Relaxed structures from a DFT study of Zr on Mo's site at the 1/2⟨111⟩ screw dislocation in Mo (Im-3m)

They can include metastable forms and reference structures, such as a clean host or a free molecule. Learned potentials proposed many of the starting structures, and made any amorphous part.

The defect in the dipole's cell (Mo692Zr), relaxed in PBEsol with the first 510 atoms held:
693
Lattice="26.8772 -24.396 1.3538 26.8772 24.396 -1.3538 0 0 8.1315" pbc="T T T"
Mo 27.551 21.079 -1.038
Mo 37.763 12.198 -0.619
Mo 14.741 12.197 -0.55
Mo 18.612 9.994 -0.378
Mo 33.944 9.976 -0.445
Mo 18.611 14.401 -0.379
Mo 33.944 14.419 -0.445
Mo 18.619 5.584 -0.28
Mo 22.465 7.778 -0.258
Mo 30.125 7.75 -0.296
Mo 26.304 9.98 -0.275
Mo 22.466 12.197 -0.3
Mo 30.128 12.197 -0.337
Mo 26.304 14.414 -0.275
Mo 22.464 16.616 -0.258
Mo 30.125 16.645 -0.294
Mo 30.104 3.303 -0.164
Mo 26.291 5.543 -0.197
Mo 26.291 18.851 -0.195
Mo 30.104 21.093 -0.162
Mo 18.591 1.157 -0.052
Mo 9.552 3.385 -0.087
Mo 22.445 3.35 -0.132
Mo 44.13 5.527 -0.096
Mo 26.25 1.105 -0.048
Mo 26.25 23.29 -0.046
Mo 40.315 3.336 0.076
Mo 9.573 7.785 0.066
Mo 33.864 -3.379 0.217
Mo 18.54 -3.298 0.217
Mo 37.721 -1.165 0.218
Mo 14.756 -1.093 0.219
Mo 40.31 7.77 0.152
Mo 46.767 -3.369 0.291
Mo 13.46 5.582 0.335
Mo 13.452 9.99 0.295
Mo 36.489 9.981 0.348
Mo 36.489 14.414 0.348
Mo 42.921 -1.168 0.367
Mo 4.481 -1.073 0.375
Mo 50.574 -1.123 0.409
Mo 36.49 5.544 0.408
Mo 14.707 -5.544 0.492
Mo 46.715 1.072 0.525
Mo 8.275 1.167 0.533
Mo 17.328 7.789 0.514
Mo 32.672 7.75 0.537
Mo 17.321 12.197 0.467
Mo 32.672 12.197 0.495
Mo 32.671 16.646 0.538
Mo 37.745 -9.991 0.606
Mo 37.737 -5.582 0.565
Mo 21.183 9.991 0.593
Mo 28.854 9.975 0.601
Mo 25.027 12.197 0.622
Mo 21.183 14.403 0.593
Mo 28.854 14.42 0.602
Mo 10.887 -7.77 0.749
Mo 36.44 1.092 0.681
Mo 13.476 1.164 0.683
Mo 32.656 3.297 0.683
Mo 17.332 3.379 0.684
Mo 28.844 5.531 0.683
Mo 21.181 5.573 0.682
Mo 25.023 7.767 0.661
Mo 25.022 16.627 0.661
Mo 21.18 18.821 0.681
Mo 28.843 18.864 0.685
Mo 41.624 -7.786 0.834
Mo 10.882 -3.336 0.824
Mo 28.804 1.088 0.845
Mo 24.998 3.333 0.777
Mo 42.866 3.307 0.773
Mo 8.274 5.585 0.841
Mo 24.997 21.062 0.779
Mo 24.946 -1.106 0.948
Mo 21.143 1.14 0.86
Mo 42.856 7.758 0.922
Mo 7.066 -5.528 0.996
Mo 41.644 -3.385 0.987
Mo 32.605 -1.158 0.952
Mo 17.288 -1.068 1.019
Mo 45.495 -5.585 1.072
Mo 39.037 1.108 1.125
Mo 12.16 3.405 1.129
Mo 39.036 5.555 1.128
Mo 12.16 7.783 1.13
Mo 39.037 9.986 1.128
Mo 49.321 -3.351 1.222
Mo 7.031 -1.067 1.238
Mo 17.254 -5.528 1.26
Mo 36.428 -3.385 1.264
Mo 45.468 -1.158 1.301
Mo 35.217 7.758 1.334
Mo 16.033 9.992 1.327
Mo 35.216 12.198 1.302
Mo 16.033 14.403 1.326
Mo 35.217 16.638 1.335
Mo 36.449 -7.785 1.418
Mo 13.438 -3.337 1.432
Mo 3.176 1.141 1.397
Mo 49.269 1.088 1.41
Mo 16.046 5.584 1.418
Mo 31.4 9.973 1.448
Mo 31.4 14.422 1.449
Mo 13.434 -12.198 1.52
Mo 13.433 -7.771 1.506
Mo 35.207 3.307 1.482
Mo 31.394 5.524 1.536
Mo 19.9 7.787 1.502
Mo 23.747 9.985 1.53
Mo 19.897 12.197 1.456
Mo 27.58 12.197 1.513
Mo 23.747 14.409 1.53
Mo 19.899 16.607 1.502
Mo 31.394 18.871 1.538
Mo 40.328 -9.991 1.648
Mo 41.633 1.091 1.572
Mo 10.846 1.166 1.581
Mo 45.417 3.297 1.571
Mo 6.988 3.379 1.576
Mo 19.891 3.368 1.649
Mo 23.737 5.558 1.61
Mo 27.576 7.757 1.552
Mo 27.576 16.637 1.553
Mo 23.736 18.836 1.611
Mo 40.336 -5.583 1.687
Mo 31.358 1.073 1.729
Mo 16.045 1.166 1.726
Mo 27.551 3.316 1.671
Mo 27.551 21.079 1.672
Mo 27.5 -23.273 1.845
Mo 9.613 -5.544 1.763
Mo 27.5 -1.123 1.845
Mo 23.697 1.122 1.766
Mo 41.583 5.543 1.848
Mo 44.204 -7.79 1.866
Mo 35.151 -1.167 1.885
Mo 19.838 -1.074 1.882
Mo 10.861 5.582 1.923
Mo 41.585 9.981 1.909
Mo 44.208 -3.379 2.035
Mo 5.78 -3.297 2.04
Mo 40.35 -1.167 2.029
Mo 9.564 -1.092 2.039
Mo 15.989 -3.308 2.129
Mo 37.763 7.77 2.105
Mo 37.763 12.198 2.091
Mo 35.15 -5.585 2.193
Mo 1.927 -1.089 2.201
Mo 48.02 -1.142 2.214
Mo 37.759 3.336 2.178
Mo 14.747 7.785 2.193
Mo 14.741 12.197 2.161
Mo 15.98 -7.759 2.277
Mo 51.823 1.105 2.303
Mo 5.729 1.157 2.31
Mo 14.768 3.384 2.347
Mo 18.612 9.994 2.332
Mo 33.944 9.976 2.265
Mo 18.611 14.401 2.332
Mo 33.944 14.419 2.266
Mo 44.165 1.067 2.373
Mo 33.943 5.527 2.351
Mo 18.619 5.584 2.431
Mo 30.125 7.75 2.415
Mo 26.304 9.98 2.436
Mo 22.466 12.197 2.411
Mo 30.128 12.197 2.373
Mo 26.304 14.414 2.436
Mo 30.125 16.645 2.417
Mo 39.037 -12.198 2.483
Mo 12.16 -9.986 2.483
Mo 39.036 -7.784 2.481
Mo 12.16 -5.555 2.483
Mo 39.037 -3.406 2.482
Mo 12.159 -1.109 2.486
Mo 30.104 3.303 2.546
Mo 26.291 5.543 2.514
Mo 22.465 7.778 2.452
Mo 22.464 16.616 2.452
Mo 26.291 18.851 2.515
Mo 30.104 21.093 2.549
Mo 33.908 1.067 2.592
Mo 9.552 3.385 2.624
Mo 22.445 3.35 2.579
Mo 44.13 5.527 2.615
Mo 26.25 1.105 2.663
Mo 18.591 1.157 2.659
Mo 26.25 23.29 2.665
Mo 42.922 -5.586 2.769
Mo 8.331 -3.307 2.838
Mo 22.392 -1.089 2.766
Mo 30.053 -1.141 2.751
Mo 40.315 3.336 2.786
Mo 9.573 7.785 2.777
Mo 33.864 -3.379 2.928
Mo 18.54 -3.298 2.928
Mo 37.721 -1.165 2.929
Mo 14.756 -1.093 2.93
Mo 40.31 7.77 2.862
Mo 46.767 -3.369 3.001
Mo 13.46 5.582 3.046
Mo 13.452 9.99 3.005
Mo 42.921 -1.168 3.078
Mo 4.481 -1.073 3.086
Mo 50.574 -1.123 3.12
Mo 36.49 5.544 3.118
Mo 36.489 9.981 3.058
Mo 36.489 14.414 3.059
Mo 14.707 -5.544 3.203
Mo 46.715 1.072 3.236
Mo 8.275 1.167 3.243
Mo 17.328 7.789 3.224
Mo 32.672 7.75 3.247
Mo 17.321 12.197 3.178
Mo 32.672 12.197 3.205
Mo 32.671 16.646 3.249
Mo 37.745 -14.406 3.317
Mo 14.708 -9.982 3.263
Mo 37.745 -9.991 3.316
Mo 37.737 -5.582 3.276
Mo 21.183 9.991 3.303
Mo 28.854 9.975 3.312
Mo 25.027 12.197 3.332
Mo 21.183 14.403 3.303
Mo 28.854 14.42 3.313
Mo 36.441 1.092 3.392
Mo 13.476 1.164 3.394
Mo 32.656 3.297 3.394
Mo 17.332 3.379 3.394
Mo 28.844 5.531 3.393
Mo 21.181 5.573 3.393
Mo 25.023 7.767 3.371
Mo 25.022 16.627 3.372
Mo 21.18 18.821 3.392
Mo 28.844 18.864 3.396
Mo 10.887 -7.77 3.459
Mo 41.624 -7.786 3.545
Mo 10.882 -3.336 3.535
Mo 24.998 3.333 3.488
Mo 42.866 3.307 3.483
Mo 24.997 21.062 3.489
Mo 21.143 1.14 3.571
Mo 28.804 1.088 3.556
Mo 8.274 5.585 3.552
Mo 42.856 7.758 3.633
Mo 7.066 -5.528 3.707
Mo 41.644 -3.385 3.697
Mo 32.605 -1.158 3.663
Mo 17.288 -1.068 3.73
Mo 24.946 -1.106 3.658
Mo 45.495 -5.585 3.782
Mo 39.037 1.108 3.835
Mo 12.16 3.405 3.839
Mo 39.036 5.555 3.839
Mo 12.16 7.783 3.84
Mo 39.037 9.986 3.839
Mo 49.321 -3.351 3.932
Mo 7.031 -1.067 3.949
Mo 17.254 -5.528 3.97
Mo 36.429 -3.385 3.975
Mo 45.468 -1.158 4.011
Mo 35.217 7.758 4.045
Mo 16.033 9.992 4.037
Mo 35.216 12.198 4.013
Mo 16.033 14.403 4.036
Mo 35.217 16.638 4.045
Mo 36.449 -7.785 4.129
Mo 13.438 -3.337 4.143
Mo 3.176 1.141 4.108
Mo 49.269 1.088 4.12
Mo 16.046 5.584 4.129
Mo 13.434 -12.198 4.23
Mo 13.433 -7.771 4.217
Mo 35.207 3.307 4.193
Mo 31.394 5.524 4.246
Mo 19.9 7.787 4.213
Mo 23.747 9.985 4.24
Mo 31.4 9.973 4.158
Mo 19.897 12.197 4.166
Mo 27.58 12.197 4.223
Mo 23.747 14.409 4.24
Mo 31.4 14.422 4.159
Mo 19.899 16.607 4.212
Mo 31.394 18.871 4.248
Mo 41.633 1.091 4.283
Mo 10.846 1.166 4.292
Mo 45.417 3.297 4.281
Mo 6.988 3.379 4.286
Mo 23.737 5.558 4.321
Mo 27.576 7.757 4.262
Mo 27.576 16.637 4.264
Mo 23.736 18.836 4.321
Mo 40.328 -9.991 4.359
Mo 40.336 -5.583 4.398
Mo 31.358 1.073 4.439
Mo 16.045 1.166 4.437
Mo 27.551 3.316 4.381
Mo 19.891 3.368 4.359
Mo 27.551 21.079 4.383
Mo 9.613 -5.544 4.473
Mo 23.697 1.122 4.476
Mo 27.5 -23.273 4.556
Mo 44.204 -7.79 4.576
Mo 35.151 -1.167 4.596
Mo 19.838 -1.074 4.593
Mo 27.5 -1.123 4.556
Mo 41.583 5.543 4.558
Mo 10.861 5.582 4.634
Mo 41.585 9.981 4.619
Mo 44.209 -3.379 4.746
Mo 40.351 -1.167 4.739
Mo 9.564 -1.092 4.749
Mo 5.78 -3.298 4.751
Mo 15.989 -3.308 4.839
Mo 37.763 7.77 4.815
Mo 37.763 12.198 4.802
Mo 35.15 -5.585 4.903
Mo 1.927 -1.089 4.911
Mo 48.02 -1.142 4.924
Mo 37.759 3.336 4.889
Mo 14.747 7.785 4.903
Mo 14.741 12.197 4.871
Mo 15.98 -7.759 4.987
Mo 51.823 1.105 5.013
Mo 5.729 1.157 5.021
Mo 18.612 9.994 5.043
Mo 33.944 9.976 4.976
Mo 18.611 14.401 5.042
Mo 33.944 14.419 4.976
Mo 44.165 1.067 5.083
Mo 14.768 3.384 5.058
Mo 33.943 5.527 5.062
Mo 18.619 5.584 5.141
Mo 30.125 7.75 5.125
Mo 26.304 9.98 5.146
Mo 22.466 12.197 5.121
Mo 30.128 12.197 5.084
Mo 26.304 14.414 5.146
Mo 30.125 16.645 5.127
Mo 39.037 -12.198 5.193
Mo 12.16 -9.986 5.193
Mo 39.036 -7.784 5.192
Mo 12.16 -5.555 5.193
Mo 39.037 -3.406 5.193
Mo 12.159 -1.109 5.196
Mo 26.291 5.543 5.224
Mo 22.465 7.778 5.163
Mo 22.464 16.616 5.163
Mo 26.291 18.851 5.226
Mo 33.908 1.067 5.302
Mo 30.104 3.303 5.257
Mo 9.552 3.385 5.334
Mo 22.445 3.35 5.289
Mo 44.13 5.527 5.325
Mo 30.104 21.093 5.259
Mo 26.25 1.105 5.373
Mo 18.591 1.157 5.369
Mo 26.25 23.29 5.375
Mo 42.922 -5.586 5.48
Mo 8.331 -3.307 5.549
Mo 22.392 -1.089 5.476
Mo 30.053 -1.141 5.462
Mo 40.315 3.336 5.497
Mo 9.573 7.785 5.487
Mo 33.864 -3.379 5.638
Mo 18.54 -3.298 5.638
Mo 37.721 -1.164 5.639
Mo 14.756 -1.093 5.64
Mo 40.31 7.77 5.573
Mo 46.767 -3.369 5.712
Mo 13.452 9.99 5.716
Mo 42.921 -1.168 5.788
Mo 4.481 -1.073 5.796
Mo 50.574 -1.123 5.83
Mo 36.49 5.544 5.829
Mo 13.46 5.582 5.756
Mo 36.489 9.981 5.769
Mo 36.489 14.414 5.769
Mo 14.707 -5.544 5.913
Mo 46.715 1.072 5.946
Mo 17.328 7.789 5.935
Mo 17.321 12.197 5.888
Mo 32.672 12.197 5.916
Mo 37.745 -14.406 6.027
Mo 14.708 -9.982 5.973
Mo 37.745 -9.991 6.027
Mo 37.737 -5.582 5.986
Mo 8.275 1.167 5.954
Mo 32.672 7.75 5.958
Mo 21.183 9.991 6.014
Mo 28.854 9.975 6.022
Mo 25.027 12.197 6.043
Mo 21.183 14.403 6.014
Mo 28.854 14.42 6.024
Mo 32.671 16.646 5.96
Mo 36.44 1.092 6.102
Mo 13.476 1.164 6.105
Mo 32.656 3.297 6.104
Mo 17.332 3.379 6.105
Mo 28.844 5.531 6.104
Mo 21.181 5.573 6.103
Mo 25.023 7.767 6.082
Mo 25.022 16.627 6.083
Mo 21.18 18.821 6.103
Mo 28.844 18.864 6.107
Mo 10.887 -7.77 6.17
Mo 10.882 -3.336 6.245
Mo 24.998 3.333 6.198
Mo 42.866 3.307 6.194
Mo 24.997 21.062 6.2
Mo 41.624 -7.786 6.255
Mo 21.143 1.14 6.281
Mo 28.804 1.088 6.266
Mo 8.274 5.585 6.262
Mo 42.856 7.758 6.343
Mo 7.066 -5.528 6.417
Mo 41.644 -3.385 6.408
Mo 32.605 -1.158 6.374
Mo 17.288 -1.068 6.44
Mo 24.946 -1.106 6.369
Mo 45.495 -5.585 6.493
Mo 39.037 1.108 6.546
Mo 39.036 5.555 6.55
Mo 39.037 9.986 6.549
Mo 49.321 -3.351 6.643
Mo 12.16 3.405 6.55
Mo 12.16 7.783 6.551
Mo 17.254 -5.528 6.681
Mo 36.428 -3.385 6.685
Mo 45.468 -1.158 6.722
Mo 7.031 -1.067 6.659
Mo 16.033 9.992 6.748
Mo 35.216 12.198 6.724
Mo 16.033 14.403 6.747
Mo 36.449 -7.785 6.839
Mo 3.176 1.141 6.819
Mo 49.269 1.088 6.83
Mo 16.046 5.584 6.839
Mo 35.217 7.758 6.756
Mo 35.217 16.638 6.756
Mo 13.434 -12.198 6.941
Mo 13.433 -7.771 6.927
Mo 13.438 -3.337 6.854
Mo 35.207 3.307 6.903
Mo 19.9 7.787 6.924
Mo 31.4 9.973 6.869
Mo 19.897 12.197 6.877
Mo 27.58 12.197 6.934
Mo 31.4 14.422 6.87
Mo 19.899 16.607 6.923
Mo 41.633 1.091 6.994
Mo 10.846 1.166 7.003
Mo 45.417 3.297 6.992
Mo 6.988 3.379 6.997
Mo 31.394 5.524 6.957
Mo 23.737 5.558 7.032
Mo 27.576 7.757 6.973
Mo 23.747 9.985 6.951
Mo 23.747 14.409 6.951
Mo 27.576 16.637 6.974
Mo 23.736 18.836 7.032
Mo 31.394 18.871 6.959
Mo 40.328 -9.991 7.069
Mo 40.336 -5.583 7.108
Mo 31.358 1.073 7.149
Mo 16.045 1.166 7.148
Mo 27.551 3.316 7.092
Mo 19.891 3.368 7.07
Mo 9.613 -5.544 7.184
Mo 23.697 1.122 7.187
Mo 27.5 -23.273 7.266
Mo 44.204 -7.79 7.287
Mo 35.152 -1.167 7.306
Mo 19.838 -1.074 7.304
Mo 27.5 -1.123 7.266
Mo 41.583 5.543 7.269
Mo 10.861 5.582 7.345
Mo 41.585 9.981 7.329
Mo 40.351 -1.167 7.449
Mo 44.209 -3.379 7.457
Mo 5.78 -3.297 7.462
Mo 15.989 -3.308 7.55
Mo 9.564 -1.092 7.46
Mo 37.763 7.77 7.526
Mo 35.15 -5.585 7.614
Mo 1.927 -1.089 7.622
Mo 48.02 -1.142 7.634
Mo 37.759 3.336 7.599
Mo 14.747 7.785 7.614
Mo 15.98 -7.759 7.698
Mo 51.823 1.105 7.724
Mo 5.729 1.157 7.732
Mo 44.165 1.067 7.793
Mo 14.768 3.384 7.769
Mo 33.943 5.527 7.772
Mo 39.037 -12.198 7.903
Mo 12.16 -9.986 7.904
Mo 39.036 -7.784 7.902
Mo 12.16 -5.555 7.904
Mo 39.037 -3.406 7.904
Mo 12.159 -1.109 7.907
Mo 33.908 1.067 8.012
Mo 42.922 -5.586 8.191
Mo 22.392 -1.089 8.187
Mo 30.053 -1.141 8.172
Mo 8.33 -3.307 8.26
Mo 37.745 -14.406 8.737
Mo 14.708 -9.982 8.684
Mo 4.431 3.366 0.61
Mo 46.679 5.522 0.719
Mo 28.752 -3.348 1.033
Mo 24.904 -18.858 1.095
Mo 24.904 -5.539 1.096
Mo 21.091 -3.303 1.065
Mo 32.581 -18.813 1.183
Mo 21.067 -16.65 1.193
Mo 28.733 -16.617 1.163
Mo 24.884 -14.432 1.163
Mo 21.068 -12.198 1.241
Mo 28.75 -12.198 1.189
Mo 24.884 -9.964 1.163
Mo 28.732 -7.779 1.163
Mo 21.068 -7.747 1.195
Mo 32.58 -5.583 1.181
Mo 17.25 -14.421 1.345
Mo 32.591 -14.404 1.278
Mo 17.25 -9.976 1.346
Mo 32.59 -9.993 1.278
Mo 36.457 -12.198 1.45
Mo 23.645 -21.082 1.938
Mo 23.644 -3.315 1.94
Mo 27.461 -18.84 2.001
Mo 27.461 -5.556 2.001
Mo 31.307 -3.367 1.963
Mo 23.615 -16.649 2.052
Mo 31.3 -16.61 2.11
Mo 27.472 -14.449 2.064
Mo 23.57 -12.198 2.085
Mo 31.312 -12.198 2.15
Mo 27.472 -9.947 2.064
Mo 31.299 -7.786 2.109
Mo 23.615 -7.747 2.054
Mo 19.801 -5.523 2.075
Mo 19.793 -14.424 2.163
Mo 19.794 -9.973 2.164
Mo 35.166 -14.404 2.285
Mo 15.978 -12.198 2.31
Mo 35.166 -9.993 2.284
Mo 47.968 3.3 2.418
Mo 26.199 -21.065 2.832
Mo 26.198 -3.331 2.833
Mo 22.352 -18.867 2.926
Mo 30.018 -18.823 2.929
Mo 26.174 -16.64 2.949
Mo 30.017 -5.572 2.928
Mo 22.352 -5.53 2.929
Mo 22.333 -14.426 3.009
Mo 30.023 -14.41 3.018
Zr 26.17 -12.198 2.99
Mo 22.333 -9.97 3.01
Mo 30.023 -9.986 3.018
Mo 26.174 -7.756 2.95
Mo 18.523 -16.648 3.073
Mo 33.872 -16.608 3.099
Mo 18.523 -12.198 3.116
Mo 33.877 -12.198 3.144
Mo 33.871 -7.789 3.097
Mo 18.523 -7.749 3.074
Mo 4.431 3.367 3.32
Mo 46.678 5.523 3.429
Mo 28.754 -21.048 3.743
Mo 28.753 -3.348 3.743
Mo 24.905 -18.855 3.805
Mo 24.905 -5.541 3.807
Mo 21.091 -3.302 3.775
Mo 32.58 -18.813 3.893
Mo 21.069 -16.648 3.904
Mo 28.739 -16.627 3.875
Mo 24.87 -14.455 3.9
Mo 28.776 -12.198 3.929
Mo 24.87 -9.941 3.901
Mo 28.738 -7.769 3.875
Mo 21.069 -7.748 3.906
Mo 32.579 -5.583 3.891
Mo 32.588 -14.403 3.989
Mo 21.057 -12.198 3.954
Mo 32.588 -9.993 3.988
Mo 17.251 -14.42 4.056
Mo 17.251 -9.977 4.056
Mo 36.458 -12.198 4.16
Mo 23.645 -21.082 4.648
Mo 23.645 -3.315 4.65
Mo 27.462 -18.842 4.711
Mo 27.461 -5.554 4.712
Mo 31.306 -3.368 4.673
Mo 23.621 -16.638 4.765
Mo 31.301 -16.612 4.821
Mo 27.46 -14.426 4.804
Mo 23.597 -12.198 4.822
Mo 27.459 -9.97 4.804
Mo 23.621 -7.758 4.767
Mo 31.301 -7.784 4.82
Mo 19.801 -5.524 4.785
Mo 19.791 -14.424 4.874
Mo 31.299 -12.198 4.861
Mo 19.792 -9.972 4.875
Mo 35.166 -14.404 4.995
Mo 15.98 -12.198 5.02
Mo 35.166 -9.992 4.994
Mo 47.969 3.301 5.129
Mo 26.199 -21.065 5.543
Mo 26.198 -3.331 5.544
Mo 22.349 -18.871 5.636
Mo 30.019 -18.826 5.64
Mo 30.019 -5.569 5.64
Mo 22.349 -5.525 5.638
Mo 26.178 -16.639 5.664
Mo 22.331 -14.423 5.724
Mo 30.022 -14.414 5.733
Mo 26.169 -12.198 5.749
Mo 22.331 -9.973 5.725
Mo 30.022 -9.982 5.733
Mo 26.178 -7.756 5.665
Mo 18.523 -16.648 5.783
Mo 33.871 -16.607 5.81
Mo 18.52 -12.198 5.827
Mo 33.871 -7.789 5.808
Mo 18.523 -7.749 5.785
Mo 33.882 -12.198 5.854
Mo 4.431 3.367 6.031
Mo 46.678 5.522 6.14
Mo 28.754 -21.049 6.453
Mo 24.903 -18.856 6.514
Mo 24.903 -5.54 6.516
Mo 21.091 -3.303 6.485
Mo 28.752 -3.347 6.453
Mo 32.581 -18.814 6.603
Mo 21.069 -16.65 6.613
Mo 28.738 -16.625 6.584
Mo 24.886 -14.428 6.597
Mo 28.745 -12.198 6.624
Mo 24.886 -9.968 6.598
Mo 28.737 -7.771 6.584
Mo 21.069 -7.747 6.615
Mo 32.581 -5.582 6.601
Mo 32.589 -14.402 6.697
Mo 21.059 -12.198 6.664
Mo 32.589 -9.994 6.697
Mo 17.25 -14.421 6.766
Mo 17.25 -9.976 6.766
Mo 36.458 -12.198 6.871
Mo 23.645 -21.083 7.359
Mo 27.462 -18.841 7.424
Mo 27.462 -5.555 7.424
Mo 31.307 -3.367 7.384
Mo 23.644 -3.314 7.361
Mo 23.616 -16.647 7.474
Mo 31.299 -16.612 7.533
Mo 27.457 -14.422 7.501
Mo 23.602 -12.198 7.519
Mo 27.457 -9.973 7.501
Mo 31.299 -7.784 7.532
Mo 23.616 -7.749 7.476
Mo 19.8 -5.523 7.496
Mo 19.792 -14.423 7.586
Mo 31.309 -12.198 7.572
Mo 19.792 -9.974 7.587
Mo 35.167 -14.404 7.706
Mo 15.98 -12.198 7.73
Mo 35.167 -9.992 7.706
Mo 47.969 3.301 7.84
Mo 26.199 -21.065 8.252
Mo 22.351 -18.87 8.346
Mo 30.02 -5.568 8.349
Mo 22.35 -5.527 8.348
Mo 26.198 -3.331 8.254
Mo 30.02 -18.828 8.35
Mo 26.171 -16.64 8.366
Mo 22.335 -14.429 8.426
Mo 30.026 -14.407 8.435
Mo 26.169 -12.198 8.363
Mo 22.335 -9.967 8.427
Mo 30.026 -9.989 8.435
Mo 26.17 -7.756 8.367
Mo 18.523 -16.648 8.493
Mo 33.871 -16.608 8.519
Mo 18.517 -12.198 8.537
Mo 33.87 -7.789 8.518
Mo 18.523 -7.75 8.495
Mo 33.881 -12.198 8.564
Mo 28.753 -21.048 9.165
